Relaxed structures from a DFT study of C on O's site next to N on O's site in Al2O3 (R-3c)

They can include metastable forms, forms that only their symmetry keeps from distorting, and reference structures, such as a clean host or a free molecule. Many lattices were held, and may come from another functional. Learned potentials proposed many of the starting structures, and made any amorphous part.

A supercell with the defect (76 Al, 1 C, 1 N and 112 O atoms, charge +1, net moment 2 μB), relaxed in HSE06:
190
Lattice="4.7596 10.9917 -4.3321 7.1393 -9.6178 -4.3321 -11.8989 -1.374 -4.3321" pbc="T T T"
Al -0.011 0.007 -11.07
Al -0.014 -2.732 -10.59
Al -2.402 1.368 -10.566
Al 2.364 1.374 -10.586
O -3.108 -2.867 -9.75
O 1.649 -2.83 -9.753
O 4.031 -1.251 -9.76
O 6.216 0.014 -9.77
O 4.034 1.271 -9.775
O -3.087 -5.398 -9.74
O -0.916 -4.122 -9.746
O -0.739 -1.258 -9.742
O -3.33 -0.004 -9.714
O 1.45 0.007 -9.748
O -0.745 1.258 -9.737
O -3.163 2.816 -9.671
O 1.642 2.859 -9.738
O -0.946 4.101 -9.736
O -3.118 5.372 -9.746
Al -4.748 -5.499 -8.902
Al -0.001 -5.486 -8.895
Al -2.382 -1.386 -8.895
Al 2.382 -1.356 -8.909
Al 7.138 -1.364 -8.917
Al -0.008 2.735 -8.896
Al 4.758 2.748 -8.915
Al -4.866 2.791 -8.949
Al -2.382 6.869 -8.914
Al -4.824 -0.139 -8.494
Al -4.768 -8.245 -8.407
Al -2.377 -4.129 -8.423
Al 2.389 -4.098 -8.406
Al -0.005 -0.005 -8.422
Al 4.756 -0.001 -8.439
Al 9.518 0.001 -8.421
Al -2.381 4.113 -8.418
Al 2.37 4.117 -8.418
Al -4.76 8.263 -8.437
O -6.493 -0.178 -7.665
O -6.244 2.823 -7.654
O -3.844 -9.618 -7.577
O -6.428 -8.357 -7.556
O -1.693 -8.348 -7.571
O -4.038 -6.766 -7.568
O 0.761 -6.794 -7.638
O -6.218 -5.505 -7.575
O -1.446 -5.513 -7.587
O 3.311 -5.485 -7.578
O -4.025 -4.255 -7.582
O 0.733 -4.244 -7.574
O 5.504 -4.225 -7.577
O -6.415 -2.661 -7.588
O -1.64 -2.648 -7.578
O 3.114 -2.628 -7.585
O 7.875 -2.632 -7.581
O -3.836 -1.433 -7.595
O 0.923 -1.376 -7.585
O 5.682 -1.375 -7.599
O 10.441 -1.368 -7.576
O -1.655 -0.12 -7.568
O 3.107 -0.109 -7.595
O 7.865 -0.109 -7.588
O 0.719 1.485 -7.577
O 5.48 1.487 -7.597
O 10.232 1.486 -7.567
O -1.483 2.728 -7.557
O 3.296 2.745 -7.593
O 8.052 2.748 -7.573
O -4.035 4.039 -7.573
O 0.715 4.008 -7.578
O 5.485 4.008 -7.591
O -6.41 5.636 -7.588
O -1.657 5.607 -7.579
O 3.104 5.607 -7.59
O -3.831 6.898 -7.593
O 0.923 6.866 -7.579
O -6.411 8.149 -7.583
O -1.646 8.138 -7.589
O -4.023 9.75 -7.599
C -4.395 1.189 -7.031
Al -7.091 1.392 -6.829
Al 7.125 1.372 -6.769
Al 4.753 5.5 -6.76
Al -2.372 9.629 -6.76
Al -7.15 -6.865 -6.737
Al -2.398 -6.859 -6.72
Al 2.392 -6.869 -6.743
Al -4.764 -2.779 -6.74
Al 0.011 -2.753 -6.735
Al 4.763 -2.745 -6.741
Al 9.522 -2.745 -6.734
Al 2.375 1.369 -6.744
Al -0.002 5.501 -6.735
Al -4.771 5.593 -6.746
Al -2.292 1.337 -6.637
Al 2.392 -9.608 -6.265
Al -4.771 -5.514 -6.253
Al -7.132 -1.378 -6.277
Al 2.373 -1.376 -6.265
Al 7.142 -1.392 -6.274
Al -9.487 2.743 -6.266
Al 4.738 2.747 -6.271
Al -2.367 6.883 -6.26
Al 2.376 6.878 -6.259
Al 7.136 6.887 -6.276
Al -0.002 -5.491 -6.25
Al 4.772 -5.499 -6.237
Al -2.358 -1.413 -6.249
Al 0.017 2.765 -6.246
Al -4.636 3.012 -6.19
N -5.244 1.23 -5.954
O 6.382 0.082 -5.452
O 4.033 -9.722 -5.416
O 1.651 -8.132 -5.43
O 6.421 -8.125 -5.392
O -0.92 -6.873 -5.43
O 3.84 -6.875 -5.411
O -3.115 -5.616 -5.412
O 1.651 -5.616 -5.427
O 6.423 -5.609 -5.398
O -5.489 -4.029 -5.414
O -0.73 -4.016 -5.416
O 4.035 -4.017 -5.414
O -3.298 -2.769 -5.413
O 1.464 -2.756 -5.424
O 6.221 -2.757 -5.419
O -8.058 -2.742 -5.423
O -10.241 -1.477 -5.417
O -5.471 -1.509 -5.43
O -0.707 -1.498 -5.412
O 4.021 -1.502 -5.427
O -7.802 0.147 -5.414
O 1.651 0.108 -5.42
O -10.416 1.38 -5.414
O -0.882 1.388 -5.384
O 3.819 1.368 -5.439
O -7.775 2.606 -5.424
O 1.658 2.641 -5.416
O 6.395 2.625 -5.412
O -3.038 2.689 -5.37
O -0.709 4.249 -5.405
O 4.02 4.246 -5.44
O -5.499 4.31 -5.392
O -3.302 5.511 -5.416
O 1.465 5.503 -5.414
O 6.197 5.533 -5.45
O -0.723 6.766 -5.419
O 4.023 6.777 -5.418
O 1.652 8.364 -5.416
O 6.412 8.367 -5.421
O 3.838 9.627 -5.406
O -2.978 0.053 -5.328
Al 4.761 -8.245 -4.559
Al -2.377 -4.131 -4.569
Al 2.379 -4.125 -4.583
Al -4.676 -0.052 -4.585
Al -9.522 -0.002 -4.585
Al 0.017 -0.012 -4.558
Al 4.711 -0.026 -4.594
Al 2.383 4.125 -4.58
Al 4.762 8.265 -4.575
Al -2.337 4.164 -4.538
Al 2.378 -6.873 -4.096
Al -4.756 -2.764 -4.095
Al 4.763 -2.764 -4.092
Al 0 -2.748 -4.094
Al 2.378 1.377 -4.095
Al 0.024 5.504 -4.088
Al 4.727 5.546 -4.117
Al -7.238 1.368 -4.029
Al -2.34 1.387 -4.034
O 0.92 -4.121 -3.265
O 3.108 -2.867 -3.253
O -6.198 0.036 -3.314
O 3.277 -0.012 -3.255
O -4.019 1.268 -3.268
O 3.125 2.866 -3.26
O 3.105 -5.393 -3.248
O -1.65 -2.858 -3.249
O -4.028 -1.268 -3.246
O 0.73 -1.266 -3.247
O -1.432 0.007 -3.215
O 0.741 1.267 -3.237
O -1.627 2.873 -3.215
O 0.938 4.126 -3.245
O 3.11 5.391 -3.244
Al -2.369 -1.374 -2.4
Al 2.378 -1.377 -2.415
Al 0.025 2.757 -2.391
Al 0.004 0.009 -1.915

A supercell with the defect (76 Al, 1 C, 1 N and 112 O atoms, charge +1), relaxed in HSE06:
190
Lattice="4.7596 10.9917 -4.3321 7.1393 -9.6178 -4.3321 -11.8989 -1.374 -4.3321" pbc="T T T"
Al -0.005 -0.007 -11.076
Al 0.003 -2.751 -10.596
Al -2.388 1.356 -10.569
Al 2.366 1.37 -10.579
O -0.902 -4.139 -9.755
O -3.086 -2.888 -9.775
O -0.725 -1.269 -9.763
O 4.034 -1.253 -9.752
O 6.215 0.015 -9.754
O 4.034 1.27 -9.755
O -3.085 -5.408 -9.742
O 1.655 -2.855 -9.749
O -3.317 0 -9.697
O 1.457 -0.003 -9.748
O -0.727 1.262 -9.749
O -3.137 2.817 -9.687
O 1.65 2.858 -9.734
O -0.936 4.105 -9.744
O -3.116 5.371 -9.748
Al -4.831 2.823 -9.002
Al -4.748 -5.504 -8.902
Al 0.025 -5.496 -8.906
Al -2.37 -1.399 -8.927
Al 2.385 -1.37 -8.906
Al 7.139 -1.364 -8.903
Al 0.007 2.739 -8.903
Al 4.756 2.751 -8.891
Al -2.387 6.867 -8.908
Al -4.767 -8.251 -8.411
Al -2.37 -4.137 -8.428
Al 2.392 -4.11 -8.409
Al 0.005 -0.003 -8.434
Al 4.763 0.006 -8.418
Al 9.515 -0.002 -8.422
Al -2.362 4.129 -8.431
Al 2.382 4.122 -8.414
Al -4.761 8.246 -8.432
Al -4.797 -0.146 -8.343
O -3.821 -1.553 -7.66
O -3.845 -9.628 -7.581
O -6.424 -8.362 -7.564
O -1.7 -8.353 -7.56
O -4.038 -6.777 -7.568
O 0.75 -6.794 -7.622
O -6.222 -5.508 -7.579
O -1.444 -5.52 -7.587
O 3.308 -5.473 -7.553
O -4.024 -4.279 -7.582
O 0.736 -4.248 -7.58
O 5.509 -4.215 -7.57
O -6.428 -2.664 -7.579
O -1.626 -2.653 -7.6
O 3.113 -2.629 -7.581
O 7.881 -2.634 -7.581
O 0.925 -1.374 -7.588
O 5.686 -1.37 -7.584
O 10.451 -1.379 -7.592
O -6.507 -0.172 -7.614
O -1.645 -0.095 -7.617
O 3.11 -0.109 -7.586
O 7.869 -0.108 -7.57
O 0.731 1.493 -7.579
O 5.492 1.49 -7.563
O 10.237 1.479 -7.571
O -6.14 2.741 -7.623
O 8.053 2.743 -7.557
O -1.443 2.77 -7.577
O 3.306 2.751 -7.577
O -4.009 3.992 -7.593
O 0.734 4.019 -7.573
O 5.492 4.011 -7.565
O -6.395 5.605 -7.585
O -1.65 5.61 -7.579
O 3.107 5.611 -7.584
O -3.835 6.874 -7.59
O 0.922 6.868 -7.578
O -6.408 8.131 -7.59
O -1.651 8.135 -7.583
O -4.03 9.738 -7.589
Al -7.111 1.367 -6.798
Al 4.75 5.509 -6.754
Al -7.144 -6.87 -6.747
Al -2.399 -6.86 -6.716
Al 2.382 -6.858 -6.73
Al -4.772 -2.806 -6.743
Al 9.531 -2.753 -6.739
Al -0.001 -2.745 -6.746
Al 4.763 -2.739 -6.734
C -4.198 0.873 -6.704
Al -2.214 1.419 -6.673
Al 2.384 1.37 -6.74
Al 7.14 1.367 -6.701
Al -4.754 5.537 -6.734
Al 0.003 5.51 -6.73
Al -2.383 9.618 -6.738
Al -4.766 -5.519 -6.258
Al -0.009 -5.489 -6.253
Al -7.157 -1.393 -6.264
Al -2.417 -1.396 -6.311
Al 2.371 -1.372 -6.263
Al 7.147 -1.386 -6.256
Al -9.494 2.733 -6.256
Al -2.367 6.883 -6.257
Al 2.379 6.883 -6.256
Al 7.139 6.896 -6.284
Al 2.385 -9.599 -6.231
Al 4.764 -5.499 -6.232
Al 4.76 2.742 -6.244
Al 0.053 2.791 -6.244
Al -4.606 2.884 -6.236
N -3.293 0.198 -5.664
O -5.419 1.285 -5.739
O 4.029 -9.721 -5.414
O 1.644 -8.128 -5.407
O 6.408 -8.133 -5.405
O -0.918 -6.871 -5.417
O 3.832 -6.873 -5.399
O -3.112 -5.617 -5.41
O 1.641 -5.613 -5.419
O 6.419 -5.611 -5.399
O -5.495 -4.037 -5.415
O -0.737 -4.008 -5.421
O 4.029 -4.013 -5.407
O -8.075 -2.755 -5.415
O -3.314 -2.77 -5.416
O 6.222 -2.755 -5.413
O 1.444 -2.743 -5.424
O -10.253 -1.485 -5.421
O -5.513 -1.518 -5.419
O -0.76 -1.473 -5.432
O 4.02 -1.497 -5.422
O -7.825 0.135 -5.395
O 1.642 0.114 -5.419
O 6.396 0.093 -5.411
O -10.425 1.37 -5.412
O -0.876 1.41 -5.402
O 3.826 1.367 -5.422
O -7.776 2.596 -5.423
O 1.673 2.645 -5.407
O 6.424 2.631 -5.358
O -5.461 4.247 -5.412
O 4.046 4.239 -5.407
O -0.695 4.26 -5.401
O -3.293 5.52 -5.412
O 1.478 5.507 -5.407
O 6.199 5.543 -5.445
O -0.719 6.77 -5.415
O 4.027 6.766 -5.416
O 1.648 8.368 -5.416
O 6.402 8.362 -5.427
O 3.83 9.632 -5.427
O -3.024 2.753 -5.344
Al 4.757 -8.246 -4.557
Al -2.384 -4.124 -4.574
Al 2.366 -4.12 -4.585
Al -9.534 -0.015 -4.578
Al -0.013 -0.001 -4.577
Al 4.725 -0.023 -4.582
Al 2.394 4.128 -4.568
Al 4.755 8.256 -4.583
Al -4.767 -0.076 -4.522
Al -2.331 4.194 -4.526
Al 2.378 -6.877 -4.083
Al -4.763 -2.772 -4.101
Al 4.756 -2.765 -4.092
Al -0.018 -2.742 -4.104
Al -2.412 1.441 -4.089
Al 2.371 1.369 -4.09
Al 0.031 5.508 -4.084
Al 4.758 5.514 -4.096
Al -7.251 1.371 -4.014
O 0.913 -4.115 -3.267
O -1.66 -2.855 -3.251
O 3.096 -2.863 -3.255
O -4.04 -1.265 -3.252
O 0.7 -1.256 -3.256
O -6.224 0.029 -3.285
O -1.505 0.018 -3.296
O 3.102 -5.391 -3.241
O 3.265 -0.018 -3.248
O -4.052 1.272 -3.249
O 0.721 1.265 -3.242
O -1.638 2.88 -3.213
O 3.123 2.858 -3.248
O 0.942 4.124 -3.241
O 3.135 5.373 -3.235
Al -2.382 -1.365 -2.413
Al 2.355 -1.377 -2.415
Al 0.009 2.757 -2.396
Al -0.008 0.013 -1.931
